Relaxed structures from a DFT study of SiHN(CH3)2 adsorbed on Si-terminated tetragonal WSi2(112)

They can include metastable forms and reference structures, such as a clean host or a free molecule. Learned potentials proposed many of the starting structures, and made any amorphous part.

A slab (C2H7NSi61W24), relaxed in rev-vdW-DF2 with the first 48 atoms held:
95
Lattice="12.8777 0 0 -3.2607 9.6582 0 0 0 25" pbc="T T F"
Si 3.079 3.092 6
Si 9.518 3.092 6
Si -0.154 6.311 6
Si 6.285 6.311 6
Si 3.051 9.531 6
Si 9.49 9.531 6
Si 5.51 2.3 6.67
Si 11.949 2.3 6.67
Si 2.276 5.519 6.67
Si 8.715 5.519 6.67
Si -0.957 8.739 6.67
Si 5.482 8.739 6.67
W 1.479 1.485 7.322
W 7.918 1.485 7.322
W 4.685 4.705 7.322
W 11.124 4.705 7.322
W 1.451 7.924 7.322
W 7.89 7.924 7.322
Si 3.887 0.671 7.973
Si 10.326 0.671 7.973
Si 0.654 3.89 7.973
Si 7.093 3.89 7.973
Si 3.86 7.109 7.973
Si 10.299 7.109 7.973
Si 3.085 3.098 8.643
Si 9.524 3.098 8.643
Si -0.148 6.317 8.643
Si 6.29 6.317 8.643
Si 3.057 9.537 8.643
Si 9.496 9.537 8.643
W 5.493 2.283 9.294
W 11.932 2.283 9.294
W 2.26 5.503 9.294
W 8.699 5.503 9.294
W -0.973 8.722 9.294
W 5.465 8.722 9.294
Si 1.462 1.468 9.946
Si 7.901 1.468 9.946
Si 4.668 4.688 9.946
Si 11.107 4.688 9.946
Si 1.435 7.907 9.946
Si 7.874 7.907 9.946
Si 3.893 0.676 10.616
Si 10.332 0.676 10.616
Si 0.66 3.896 10.616
Si 7.099 3.896 10.616
Si 3.866 7.115 10.616
Si 10.304 7.115 10.616
W 3.075 3.091 11.274
W 9.51 3.098 11.259
W -0.15 6.31 11.289
W 6.281 6.313 11.274
W 3.048 9.522 11.266
W 9.496 9.515 11.336
Si 5.505 2.304 11.882
Si 11.95 2.299 11.892
Si 2.276 5.505 11.891
Si 8.689 5.514 11.902
Si 5.477 8.729 11.883
Si -0.984 8.752 11.897
Si 7.87 1.454 12.748
Si 11.085 4.691 12.71
Si 1.485 7.897 12.652
Si 1.487 1.47 12.781
Si 4.669 4.677 12.762
Si 7.868 7.928 12.754
W 3.939 0.701 13.175
W 10.319 0.726 13.168
W 0.69 3.92 13.183
W 7.11 3.908 13.169
W 3.892 7.144 13.191
W 10.35 7.106 13.221
Si 12.64 0.097 13.949
Si 3.09 3.047 13.888
Si 9.47 3.089 13.862
Si -0.152 6.226 13.89
Si 6.29 6.325 13.885
Si 3.027 9.508 13.886
Si 5.622 2.298 14.409
Si 11.801 2.587 14.433
Si 2.484 5.423 14.411
Si 8.699 5.532 14.438
Si -0.472 8.518 14.403
Si 5.446 8.894 14.407
Si 9.958 8.089 15.445
H 1.729 1.018 16.155
N -1.261 8.573 16.197
H -0.85 6.531 16.638
H 9.068 7.909 16.643
C 2.074 0.244 16.853
H 3.115 0.458 17.139
C -0.733 7.521 17.104
H 0.335 7.699 17.303
H 1.435 0.246 17.75
H -1.29 7.538 18.054

A slab (C2H7NSi61W24), relaxed in rev-vdW-DF2 with the first 48 atoms held:
95
Lattice="12.8777 0 0 -3.2607 9.6582 0 0 0 25" pbc="T T F"
Si 3.079 3.092 6
Si 9.518 3.092 6
Si -0.154 6.311 6
Si 6.285 6.311 6
Si 3.051 9.531 6
Si 9.49 9.531 6
Si 5.51 2.3 6.67
Si 11.949 2.3 6.67
Si 2.276 5.519 6.67
Si 8.715 5.519 6.67
Si -0.957 8.739 6.67
Si 5.482 8.739 6.67
W 1.479 1.485 7.322
W 7.918 1.485 7.322
W 4.685 4.705 7.322
W 11.124 4.705 7.322
W 1.451 7.924 7.322
W 7.89 7.924 7.322
Si 3.887 0.671 7.973
Si 10.326 0.671 7.973
Si 0.654 3.89 7.973
Si 7.093 3.89 7.973
Si 3.86 7.109 7.973
Si 10.299 7.109 7.973
Si 3.085 3.098 8.643
Si 9.524 3.098 8.643
Si -0.148 6.317 8.643
Si 6.29 6.317 8.643
Si 3.057 9.537 8.643
Si 9.496 9.537 8.643
W 5.493 2.283 9.294
W 11.932 2.283 9.294
W 2.26 5.503 9.294
W 8.699 5.503 9.294
W -0.973 8.722 9.294
W 5.465 8.722 9.294
Si 1.462 1.468 9.946
Si 7.901 1.468 9.946
Si 4.668 4.688 9.946
Si 11.107 4.688 9.946
Si 1.435 7.907 9.946
Si 7.874 7.907 9.946
Si 3.893 0.676 10.616
Si 10.332 0.676 10.616
Si 0.66 3.896 10.616
Si 7.099 3.896 10.616
Si 3.866 7.115 10.616
Si 10.304 7.115 10.616
W 3.075 3.075 11.282
W 9.51 3.095 11.281
W -0.139 6.31 11.308
W 6.274 6.309 11.28
W 3.044 9.524 11.295
W 9.488 9.541 11.303
Si 5.492 2.301 11.91
Si 11.939 2.303 11.895
Si 2.282 5.492 11.901
Si 8.705 5.516 11.877
Si -0.947 8.714 11.874
Si 5.467 8.742 11.891
Si 1.491 7.872 12.552
Si 1.439 1.517 12.672
Si 7.913 1.488 12.717
Si 11.083 4.687 12.735
Si 7.848 7.882 12.709
Si 4.67 4.658 12.755
W 3.929 0.632 13.221
W 10.334 0.723 13.185
W 0.698 3.932 13.203
W 7.123 3.944 13.183
W 3.892 7.144 13.181
W 10.317 7.141 13.17
Si 3.105 2.998 13.908
Si 9.477 3.096 13.905
Si -0.195 6.304 13.915
Si 6.271 6.282 13.903
Si 3.117 9.512 13.887
Si 9.298 9.497 13.914
Si 5.811 2.196 14.449
Si 11.851 2.561 14.417
Si 2.611 5.332 14.414
Si 8.782 5.591 14.384
Si 5.7 8.654 14.422
Si -1.362 9.202 14.373
Si 0.904 8.32 14.973
N -0.726 8.809 16.088
H 1.789 8.048 16.155
H 3.309 1.111 16.346
H -1.582 6.877 16.264
C 2.818 0.329 16.941
C -1.346 7.742 16.898
H 1.879 0.727 17.357
H -2.281 8.107 17.352
H -0.649 7.441 17.697
H 3.484 0.033 17.767

A slab (C2H7NSi61W24), relaxed in rev-vdW-DF2 with the first 48 atoms held:
95
Lattice="12.8777 0 0 -3.2607 9.6582 0 0 0 25" pbc="T T F"
Si 3.079 3.092 6
Si 9.518 3.092 6
Si -0.154 6.311 6
Si 6.285 6.311 6
Si 3.051 9.531 6
Si 9.49 9.531 6
Si 5.51 2.3 6.67
Si 11.949 2.3 6.67
Si 2.276 5.519 6.67
Si 8.715 5.519 6.67
Si -0.957 8.739 6.67
Si 5.482 8.739 6.67
W 1.479 1.485 7.322
W 7.918 1.485 7.322
W 4.685 4.705 7.322
W 11.124 4.705 7.322
W 1.451 7.924 7.322
W 7.89 7.924 7.322
Si 3.887 0.671 7.973
Si 10.326 0.671 7.973
Si 0.654 3.89 7.973
Si 7.093 3.89 7.973
Si 3.86 7.109 7.973
Si 10.299 7.109 7.973
Si 3.085 3.098 8.643
Si 9.524 3.098 8.643
Si -0.148 6.317 8.643
Si 6.29 6.317 8.643
Si 3.057 9.537 8.643
Si 9.496 9.537 8.643
W 5.493 2.283 9.294
W 11.932 2.283 9.294
W 2.26 5.503 9.294
W 8.699 5.503 9.294
W -0.973 8.722 9.294
W 5.465 8.722 9.294
Si 1.462 1.468 9.946
Si 7.901 1.468 9.946
Si 4.668 4.688 9.946
Si 11.107 4.688 9.946
Si 1.435 7.907 9.946
Si 7.874 7.907 9.946
Si 3.893 0.676 10.616
Si 10.332 0.676 10.616
Si 0.66 3.896 10.616
Si 7.099 3.896 10.616
Si 3.866 7.115 10.616
Si 10.304 7.115 10.616
W 3.078 3.095 11.273
W 9.514 3.092 11.279
W -0.159 6.304 11.277
W 6.283 6.312 11.271
W 3.044 9.526 11.281
W 9.491 9.531 11.292
Si 11.944 2.293 11.883
Si 2.271 5.511 11.886
Si 8.709 5.513 11.886
Si -0.952 8.719 11.853
Si 5.466 8.748 11.885
Si 5.514 2.294 11.952
Si 1.453 1.479 12.745
Si 4.681 4.714 12.674
Si 1.419 7.89 12.744
Si 7.859 7.896 12.748
Si 7.887 1.48 12.804
Si 11.092 4.691 12.754
W 3.914 0.668 13.148
W 10.354 0.703 13.188
W 0.698 3.916 13.192
W 7.118 3.937 13.2
W 3.893 7.118 13.178
W 10.328 7.141 13.202
Si 3.049 3.084 13.863
Si 9.466 3.086 13.897
Si -0.198 6.335 13.892
Si 6.256 6.284 13.888
Si 3.103 9.499 13.87
Si 9.428 9.535 13.899
Si 11.854 2.525 14.389
Si 8.712 5.628 14.378
Si 2.167 5.74 14.405
Si 5.62 8.704 14.404
Si -1.108 9.063 14.405
Si 5.291 2.622 14.632
Si 4.426 0.545 15.565
H 1.706 1.718 16.134
N -0.618 9.47 16.228
H 2.01 9.361 16.481
H 0.18 7.565 16.705
C 1.777 0.861 16.821
H 0.763 0.467 16.998
C -0.498 8.313 17.141
H -1.486 7.85 17.297
H 2.21 1.197 17.776
H -0.091 8.644 18.109

A slab (C2H7NSi61W24), relaxed in rev-vdW-DF2 with the first 48 atoms held:
95
Lattice="12.8777 0 0 -3.2607 9.6582 0 0 0 25" pbc="T T F"
Si 3.079 3.092 6
Si 9.518 3.092 6
Si -0.154 6.311 6
Si 6.285 6.311 6
Si 3.051 9.531 6
Si 9.49 9.531 6
Si 5.51 2.3 6.67
Si 11.949 2.3 6.67
Si 2.276 5.519 6.67
Si 8.715 5.519 6.67
Si -0.957 8.739 6.67
Si 5.482 8.739 6.67
W 1.479 1.485 7.322
W 7.918 1.485 7.322
W 4.685 4.705 7.322
W 11.124 4.705 7.322
W 1.451 7.924 7.322
W 7.89 7.924 7.322
Si 3.887 0.671 7.973
Si 10.326 0.671 7.973
Si 0.654 3.89 7.973
Si 7.093 3.89 7.973
Si 3.86 7.109 7.973
Si 10.299 7.109 7.973
Si 3.085 3.098 8.643
Si 9.524 3.098 8.643
Si -0.148 6.317 8.643
Si 6.29 6.317 8.643
Si 3.057 9.537 8.643
Si 9.496 9.537 8.643
W 5.493 2.283 9.294
W 11.932 2.283 9.294
W 2.26 5.503 9.294
W 8.699 5.503 9.294
W -0.973 8.722 9.294
W 5.465 8.722 9.294
Si 1.462 1.468 9.946
Si 7.901 1.468 9.946
Si 4.668 4.688 9.946
Si 11.107 4.688 9.946
Si 1.435 7.907 9.946
Si 7.874 7.907 9.946
Si 3.893 0.676 10.616
Si 10.332 0.676 10.616
Si 0.66 3.896 10.616
Si 7.099 3.896 10.616
Si 3.866 7.115 10.616
Si 10.304 7.115 10.616
W 3.076 3.085 11.278
W 9.517 3.096 11.288
W -0.15 6.31 11.277
W 6.274 6.309 11.279
W 3.05 9.527 11.27
W 9.491 9.524 11.279
Si 5.5 2.297 11.887
Si 11.951 2.291 11.885
Si 2.272 5.509 11.884
Si 8.692 5.526 11.853
Si -0.956 8.736 11.949
Si 5.47 8.738 11.887
Si 11.115 4.677 12.737
Si 1.47 7.924 12.677
Si 7.848 7.89 12.742
Si 7.891 1.446 12.765
Si 1.484 1.457 12.766
Si 4.672 4.663 12.762
W 3.928 0.692 13.2
W 10.349 0.707 13.18
W 0.678 3.928 13.194
W 7.122 3.927 13.201
W 3.882 7.14 13.185
W 10.298 7.14 13.155
Si 9.47 9.538 13.849
Si 3.083 3.023 13.902
Si 9.513 3.035 13.889
Si -0.158 6.27 13.866
Si 6.293 6.27 13.9
Si 3.053 9.473 13.895
Si 5.722 2.201 14.372
Si 12.117 2.244 14.405
Si 2.52 5.396 14.387
Si 9.032 5.372 14.405
Si 5.693 8.644 14.407
Si -0.608 8.503 14.637
Si 10.196 7.622 15.583
H -1.516 4.908 16.125
N 9.458 5.849 16.234
H 9.33 8.476 16.471
H 7.553 6.641 16.724
C 10.507 4.975 16.815
H 10.11 3.961 16.984
C 8.305 5.965 17.155
H 7.848 4.975 17.312
H 10.848 5.398 17.774
H 8.641 6.372 18.122

A slab (C2H7NSi61W24), relaxed in rev-vdW-DF2 with the first 48 atoms held:
95
Lattice="12.8777 0 0 -3.2607 9.6582 0 0 0 25" pbc="T T F"
Si 3.079 3.092 6
Si 9.518 3.092 6
Si -0.154 6.311 6
Si 6.285 6.311 6
Si 3.051 9.531 6
Si 9.49 9.531 6
Si 5.51 2.3 6.67
Si 11.949 2.3 6.67
Si 2.276 5.519 6.67
Si 8.715 5.519 6.67
Si -0.957 8.739 6.67
Si 5.482 8.739 6.67
W 1.479 1.485 7.322
W 7.918 1.485 7.322
W 4.685 4.705 7.322
W 11.124 4.705 7.322
W 1.451 7.924 7.322
W 7.89 7.924 7.322
Si 3.887 0.671 7.973
Si 10.326 0.671 7.973
Si 0.654 3.89 7.973
Si 7.093 3.89 7.973
Si 3.86 7.109 7.973
Si 10.299 7.109 7.973
Si 3.085 3.098 8.643
Si 9.524 3.098 8.643
Si -0.148 6.317 8.643
Si 6.29 6.317 8.643
Si 3.057 9.537 8.643
Si 9.496 9.537 8.643
W 5.493 2.283 9.294
W 11.932 2.283 9.294
W 2.26 5.503 9.294
W 8.699 5.503 9.294
W -0.973 8.722 9.294
W 5.465 8.722 9.294
Si 1.462 1.468 9.946
Si 7.901 1.468 9.946
Si 4.668 4.688 9.946
Si 11.107 4.688 9.946
Si 1.435 7.907 9.946
Si 7.874 7.907 9.946
Si 3.893 0.676 10.616
Si 10.332 0.676 10.616
Si 0.66 3.896 10.616
Si 7.099 3.896 10.616
Si 3.866 7.115 10.616
Si 10.304 7.115 10.616
W 3.077 3.096 11.281
W 9.512 3.088 11.272
W -0.154 6.306 11.27
W 6.285 6.308 11.277
W 3.049 9.527 11.271
W 9.487 9.525 11.271
Si 5.504 2.301 11.885
Si 11.939 2.296 11.876
Si 2.276 5.519 11.927
Si 8.711 5.513 11.885
Si -0.958 8.734 11.88
Si 5.463 8.74 11.886
Si 7.901 7.898 12.721
Si 1.461 1.442 12.759
Si 7.917 1.457 12.756
Si 4.655 4.684 12.772
Si 11.104 4.668 12.763
Si 1.436 7.883 12.755
W 3.921 0.7 13.184
W 10.37 0.718 13.179
W 0.664 3.91 13.164
W 7.119 3.923 13.183
W 10.331 7.142 13.183
W 3.894 7.16 13.223
Si 3.089 3.014 13.884
Si 9.523 3.047 13.89
Si 6.29 6.246 13.882
Si -0.142 6.256 13.885
Si 3.072 9.499 13.865
Si 9.507 9.486 13.89
Si -0.702 2.208 14.379
Si 5.759 2.18 14.405
Si 8.948 5.416 14.395
Si -0.735 8.639 14.389
Si 5.851 8.588 14.369
Si 2.423 5.236 14.526
Si 3.208 7.066 15.706
H 5.339 5.279 16.17
H 2.092 7.906 16.247
N 4.315 6.916 17.026
C 5.297 5.851 17.11
H 6.309 6.246 17.321
H 5.035 5.136 17.914
H 3.373 8.424 18.158
C 4.14 7.647 18.271
H 5.085 8.137 18.568
H 3.834 6.973 19.094
